Relaxed point defects in Pt5Cd3 (P4/mmm)

Each is one defect in a periodic cell, named by the atoms that it adds and removes. Nearby atoms may have rearranged, and its site needn't be the most stable one. Unless it was free, the lattice is the bulk crystal's, which may come from another functional.

One interstitial B atom (BCd12Pt20), relaxed in r2SCAN with the lattice free:
33
Lattice="-4.1358 -4.1358 0 -4.1358 0 15.7357 0 0.0001 -31.4714" pbc="T T T"
Pt -4.107 -2.103 -23.578
Pt -2.039 -0.035 -23.578
Pt -4.107 -2.086 -19.643
Pt -2.056 -0.035 -19.643
Pt -4.107 -2.043 -15.71
Pt -2.099 -0.035 -15.71
Cd -6.174 -2.103 -13.736
Pt -4.107 -0.035 -13.722
Pt -4.107 -2.086 -11.777
Pt -2.056 -0.035 -11.777
Cd -6.174 -2.103 -9.824
Cd -4.107 -0.035 -9.802
Pt -4.107 -2.103 -7.842
Pt -2.039 -0.035 -7.842
Cd -6.174 -2.103 -5.86
Cd -4.107 -0.035 -5.86
Pt -4.107 -2.12 -3.907
Pt -2.022 -0.035 -3.907
Pt -4.107 -0.035 -2.051
Cd -6.174 -2.103 -1.948
Pt -4.107 -2.163 0.026
B -4.107 -0.035 0.026
Pt -1.978 -0.035 0.026
Cd -6.174 -2.103 2
Pt -4.107 -0.035 2.103
Pt -4.107 -2.12 3.959
Pt -2.022 -0.035 3.959
Cd -6.174 -2.103 5.911
Cd -4.107 -0.035 5.911
Cd -6.174 -2.103 9.876
Cd -4.107 -0.035 9.854
Cd -6.174 -2.103 13.787
Pt -4.107 -0.035 13.773
